Relaxed structures: I4/mmm Sr4P2O(101) on Fm-3m Li2Te(111)

2 cells of Sr4P2O(101) on 4 of Li2Te(111), with [010] along [10-1]; the film is strained by −4.4% and −4.6% in the plane and +2.1% along its normal. The learned potential PET-MAD placed the film on the substrate, for up to three pairs of terminations. DFT then relaxed up to 6 Å on each side of the interface, with the rest of the substrate held and the rest of the film rigid, and the same atoms of each slab alone.

The interface (40 Li, 10 O, 20 P, 40 Sr and 20 Te atoms), relaxed in r2SCAN+rVV10:
130
Lattice="4.5849 0 0 0 15.8825 0 0 0 53.76" pbc="T T F"
Li 2.299 1.327 6.559
Li 0.007 5.297 6.559
Li 2.299 9.268 6.559
Li 0.007 13.238 6.559
Te 0.005 2.649 7.226
Te 2.297 6.619 7.226
Te 0.005 10.59 7.226
Te 2.297 14.561 7.226
Li 0.007 0.005 8.192
Li 2.3 3.975 8.192
Li 0.007 7.946 8.192
Li 2.3 11.917 8.192
Li 4.584 2.646 10.038
Li 2.292 6.617 10.038
Li 4.584 10.588 10.038
Li 2.292 14.558 10.038
Te 0 0 10.975
Te 2.292 3.971 10.975
Te 0 7.941 10.975
Te 2.292 11.912 10.975
Li 2.292 1.324 11.911
Li 0 5.294 11.911
Li 2.292 9.265 11.911
Li 0 13.236 11.911
Li 0 0 13.783
Li 2.292 3.971 13.783
Li 0 7.941 13.783
Li 2.292 11.912 13.783
Te 2.292 1.324 14.719
Te 0 5.294 14.719
Te 2.292 9.265 14.719
Te 0 13.236 14.719
Li 0 2.647 15.655
Li 2.292 6.618 15.655
Li 0 10.588 15.655
Li 2.292 14.559 15.655
Li 2.292 1.324 17.527
Li 0 5.294 17.527
Li 2.292 9.265 17.527
Li 0 13.236 17.527
Te 0.043 2.643 18.447
Te 4.562 10.568 18.417
Te 2.266 6.613 18.491
Te 2.334 14.586 18.451
Li 2.247 11.95 19.29
Li 4.537 7.917 19.424
Li 0.069 0.022 19.454
Li 2.368 3.909 19.475
Li 4.422 10.855 21.174
Li 0.191 2.638 21.253
Li 2.35 6.428 21.301
Li 2.428 14.591 21.265
Li 2.133 9.301 21.567
Te 2.11 11.953 22.009
Te 4.435 8.075 22.231
Te 0.26 0.016 22.315
Te 2.517 3.88 22.273
Li 0.266 5.566 23.374
Li 2.684 1.012 23.542
Li 4.069 13.35 23.491
Sr 0.496 2.842 24.859
Sr 2.896 10.631 24.98
Sr 2.881 7.33 25.729
P 2.999 13.346 25.721
P 0.574 5.448 25.78
Sr 0.655 15.31 25.777
P 2.828 1.552 26.333
P 0.625 9.526 26.634
Sr 2.878 4.365 27.671
Sr 0.655 12.303 27.69
O 2.898 6.897 28.215
O 0.647 14.964 28.249
Sr 0.607 7.006 28.317
Sr 2.939 14.91 28.282
Sr 0.645 1.514 29.138
Sr 2.916 9.471 29.091
P 0.622 4.29 30.106
P 2.93 12.261 30.096
Sr 2.922 6.335 30.634
Sr 0.629 14.277 30.634
P 2.92 0.395 31.222
P 0.628 8.336 31.222
Sr 2.924 3.14 32.167
Sr 0.631 11.081 32.167
Sr 0.629 5.677 32.978
O 2.922 5.679 32.979
O 0.629 13.62 32.979
Sr 2.922 13.619 32.978
Sr 0.628 0.274 33.788
Sr 2.921 8.215 33.788
P 0.63 3.018 34.737
P 2.922 10.959 34.737
Sr 2.922 5.018 35.321
Sr 0.629 12.959 35.321
P 0.628 7.019 35.908
P 2.92 14.96 35.908
Sr 2.924 1.822 36.854
Sr 0.631 9.764 36.854
Sr 0.629 4.36 37.665
O 2.922 4.362 37.666
O 0.629 12.303 37.666
Sr 2.922 12.301 37.665
Sr 2.921 6.898 38.475
Sr 0.628 14.839 38.475
P 0.63 1.701 39.423
P 2.922 9.642 39.423
Sr 2.922 3.701 40.008
Sr 0.629 11.642 40.008
P 0.628 5.701 40.595
P 2.92 13.643 40.595
Sr 2.924 0.505 41.54
Sr 0.631 8.446 41.54
O 2.922 3.018 42.338
O 0.63 10.96 42.338
Sr 0.63 3.022 42.354
Sr 2.922 10.964 42.354
Sr 2.921 5.609 43.071
Sr 0.629 13.551 43.071
P 0.63 0.448 44.117
P 2.922 8.39 44.117
Sr 2.921 2.567 44.787
Sr 0.629 10.509 44.787
P 0.625 4.489 45.09
P 2.918 12.43 45.09
Sr 0.633 7.314 45.871
Sr 2.926 15.255 45.871
O 2.921 1.501 47.014
O 0.629 9.443 47.014
Sr 0.629 2.242 47.23
Sr 2.922 10.183 47.23

The strained slab of I4/mmm Sr4P2O(101) alone (10 O, 20 P and 40 Sr atoms), relaxed in r2SCAN+rVV10:
70
Lattice="4.5849 0 0 0 15.8825 0 0 0 35.84" pbc="T T F"
Sr 0.686 2.78 6.787
Sr 2.978 10.721 6.785
P 0.688 5.376 7.63
Sr 2.98 7.25 7.557
P 2.98 13.317 7.63
Sr 0.687 15.192 7.558
P 2.978 1.552 8.309
P 0.685 9.493 8.308
Sr 2.98 4.348 9.55
Sr 0.687 12.288 9.549
Sr 0.688 6.982 10.131
O 2.981 6.952 10.057
O 0.688 14.892 10.056
Sr 2.98 14.922 10.132
Sr 0.688 1.521 10.919
Sr 2.981 9.463 10.92
P 0.689 4.298 11.957
P 2.981 12.239 11.958
Sr 2.981 6.344 12.469
Sr 0.689 14.285 12.469
P 2.98 0.404 13.056
P 0.687 8.345 13.056
Sr 2.983 3.148 14.001
Sr 0.691 11.09 14.001
Sr 0.689 5.686 14.812
O 2.981 5.688 14.813
O 0.689 13.629 14.813
Sr 2.981 13.627 14.812
Sr 0.688 0.283 15.623
Sr 2.98 8.224 15.623
P 0.689 3.027 16.571
P 2.981 10.968 16.571
Sr 2.981 5.027 17.155
Sr 0.689 12.968 17.155
P 0.687 7.028 17.743
P 2.98 14.969 17.743
Sr 2.983 1.831 18.688
Sr 0.691 9.772 18.688
Sr 0.689 4.369 19.499
O 2.981 4.371 19.5
O 0.689 12.312 19.5
Sr 2.981 12.31 19.499
Sr 2.98 6.907 20.31
Sr 0.688 14.848 20.31
P 0.689 1.709 21.258
P 2.981 9.651 21.258
Sr 2.981 3.71 21.842
Sr 0.689 11.651 21.842
P 0.687 5.71 22.43
P 2.98 13.652 22.43
Sr 2.983 0.514 23.375
Sr 0.691 8.455 23.375
Sr 0.689 3.031 24.188
O 2.982 3.027 24.173
O 0.69 10.969 24.173
Sr 2.982 10.972 24.188
Sr 2.981 5.618 24.905
Sr 0.688 13.559 24.905
P 0.689 0.457 25.951
P 2.981 8.398 25.951
Sr 2.981 2.576 26.622
Sr 0.688 10.517 26.622
P 0.685 4.498 26.925
P 2.977 12.439 26.925
Sr 0.693 7.322 27.705
Sr 2.985 15.264 27.705
O 2.98 1.51 28.849
O 0.688 9.452 28.849
Sr 0.689 2.25 29.064
Sr 2.981 10.192 29.064

The interface (40 Li, 10 O, 20 P, 40 Sr and 20 Te atoms), relaxed in r2SCAN+rVV10:
130
Lattice="4.5849 0 0 0 15.8825 0 0 0 53.76" pbc="T T F"
Li 2.299 1.327 6.589
Li 0.007 5.297 6.589
Li 2.299 9.268 6.589
Li 0.007 13.238 6.589
Te 0.005 2.649 7.256
Te 2.297 6.619 7.256
Te 0.005 10.59 7.256
Te 2.297 14.561 7.256
Li 0.007 0.005 8.222
Li 2.3 3.975 8.222
Li 0.007 7.946 8.222
Li 2.3 11.917 8.222
Li 4.584 2.646 10.068
Li 2.292 6.617 10.068
Li 4.584 10.588 10.068
Li 2.292 14.558 10.068
Te 0 0 11.006
Te 2.292 3.971 11.006
Te 0 7.941 11.006
Te 2.292 11.912 11.006
Li 2.292 1.324 11.942
Li 0 5.294 11.942
Li 2.292 9.265 11.942
Li 0 13.236 11.942
Li 0 0 13.813
Li 2.292 3.971 13.813
Li 0 7.941 13.813
Li 2.292 11.912 13.813
Te 2.292 1.324 14.749
Te 0 5.294 14.749
Te 2.292 9.265 14.749
Te 0 13.236 14.749
Li 0 2.647 15.685
Li 2.292 6.618 15.685
Li 0 10.588 15.685
Li 2.292 14.559 15.685
Li 2.292 1.324 17.557
Li 0 5.294 17.557
Li 2.292 9.265 17.557
Li 0 13.236 17.557
Te 0.064 2.651 18.487
Te 2.294 6.611 18.478
Te 4.522 10.592 18.486
Te 2.292 14.553 18.479
Li 4.583 0.008 19.443
Li 0.003 7.949 19.441
Li 2.403 3.963 19.46
Li 2.183 11.905 19.458
Li 2.35 6.614 21.24
Li 2.238 14.558 21.241
Li 0.283 2.62 21.302
Li 4.306 10.563 21.299
Te 0.024 0.006 22.241
Te 4.564 7.948 22.238
Te 2.687 3.939 22.288
Te 1.903 11.882 22.285
Li 2.424 1.374 23.287
Li 0.587 5.204 23.253
Li 2.168 9.316 23.27
Li 4.004 13.145 23.251
Sr 3.123 6.393 24.913
Sr 1.47 14.329 24.912
O 0.808 5.592 25.022
O 3.785 13.529 25.021
Sr 0.912 3.506 26.232
Sr 3.683 11.445 26.232
P 1.369 0.724 26.919
P 3.224 8.665 26.925
Sr 0.936 6.739 27.288
Sr 3.658 14.68 27.286
P 3.238 4.653 27.981
P 1.356 12.594 27.98
Sr 3.452 1.872 29.025
Sr 1.142 9.813 29.027
Sr 3.366 7.231 29.718
O 1.071 7.261 29.703
Sr 1.228 15.172 29.716
O 3.523 15.203 29.702
Sr 1.15 4.704 30.534
Sr 3.443 12.645 30.534
P 1.151 1.96 31.483
P 3.444 9.901 31.483
Sr 1.151 7.901 32.067
Sr 3.443 15.842 32.067
P 3.442 5.9 32.654
P 1.15 13.841 32.654
Sr 3.445 3.155 33.599
Sr 1.153 11.097 33.599
Sr 1.151 0.618 34.41
O 3.444 0.616 34.411
O 1.151 8.557 34.411
Sr 3.444 8.559 34.41
Sr 1.15 6.021 35.221
Sr 3.443 13.962 35.221
P 1.151 3.277 36.169
P 3.444 11.218 36.169
Sr 3.443 1.277 36.754
Sr 1.151 9.218 36.754
P 3.442 7.218 37.341
P 1.15 15.159 37.341
Sr 3.445 4.473 38.286
Sr 1.153 12.414 38.286
Sr 1.151 1.935 39.097
O 3.444 1.933 39.098
O 1.151 9.874 39.098
Sr 3.444 9.876 39.097
Sr 1.15 7.338 39.908
Sr 3.443 15.279 39.908
P 1.151 4.594 40.856
P 3.444 12.536 40.856
Sr 3.443 2.594 41.441
Sr 1.151 10.536 41.441
P 1.15 0.594 42.028
P 3.442 8.535 42.028
Sr 3.444 5.727 43.025
Sr 1.152 13.669 43.025
Sr 1.152 3.264 43.796
O 3.445 3.258 43.847
O 1.152 11.2 43.847
Sr 3.445 11.205 43.796
Sr 3.442 0.634 44.381
Sr 1.15 8.575 44.381
P 1.144 5.783 45.614
P 3.436 13.724 45.614
P 1.15 1.662 46.303
P 3.443 9.603 46.303
Sr 3.447 3.535 46.404
Sr 1.154 11.476 46.404
Sr 3.433 7.009 47.159
Sr 1.14 14.95 47.159

The strained slab of I4/mmm Sr4P2O(101) alone (10 O, 20 P and 40 Sr atoms), relaxed in r2SCAN+rVV10:
70
Lattice="4.5849 0 0 0 15.8825 0 0 0 35.84" pbc="T T F"
Sr 3.45 6.353 6.806
Sr 1.155 14.295 6.805
O 1.157 5.61 6.941
O 3.447 13.552 6.942
Sr 1.158 3.507 8.158
Sr 3.445 11.448 8.158
P 1.154 0.684 8.883
P 3.452 8.626 8.883
Sr 1.158 6.714 9.203
Sr 3.448 14.654 9.204
P 3.449 4.612 9.88
P 1.155 12.554 9.88
Sr 3.448 1.818 10.924
Sr 1.156 9.759 10.924
O 1.157 7.198 11.634
Sr 3.449 7.181 11.641
Sr 1.156 15.123 11.64
O 3.449 15.138 11.634
Sr 1.156 4.654 12.454
Sr 3.449 12.596 12.454
P 1.157 1.911 13.402
P 3.45 9.852 13.402
Sr 1.157 7.852 13.986
Sr 3.449 15.793 13.986
P 3.448 5.851 14.574
P 1.156 13.793 14.574
Sr 3.451 3.106 15.519
Sr 1.159 11.048 15.519
Sr 1.157 0.569 16.33
O 3.45 0.567 16.331
O 1.157 8.508 16.331
Sr 3.449 8.51 16.33
Sr 1.156 5.972 17.14
Sr 3.449 13.913 17.14
P 1.157 3.228 18.089
P 3.45 11.169 18.089
Sr 3.449 1.228 18.673
Sr 1.157 9.169 18.673
P 3.448 7.168 19.261
P 1.156 15.11 19.261
Sr 3.451 4.424 20.206
Sr 1.159 12.365 20.206
Sr 1.157 1.886 21.017
O 3.45 1.884 21.018
O 1.157 9.825 21.018
Sr 3.449 9.827 21.017
Sr 1.156 7.289 21.827
Sr 3.449 15.23 21.827
P 1.157 4.545 22.776
P 3.45 12.487 22.776
Sr 3.449 2.545 23.36
Sr 1.157 10.487 23.36
P 1.156 0.545 23.947
P 3.448 8.486 23.947
Sr 3.45 5.678 24.944
Sr 1.158 13.62 24.944
Sr 1.158 3.215 25.715
Sr 3.451 11.156 25.715
O 3.451 3.209 25.766
O 1.158 11.151 25.766
Sr 3.448 0.585 26.301
Sr 1.156 8.526 26.301
P 1.149 5.734 27.533
P 3.442 13.675 27.533
P 1.156 1.613 28.222
P 3.449 9.554 28.222
Sr 3.452 3.486 28.323
Sr 1.16 11.427 28.323
Sr 3.439 6.96 29.078
Sr 1.146 14.901 29.078
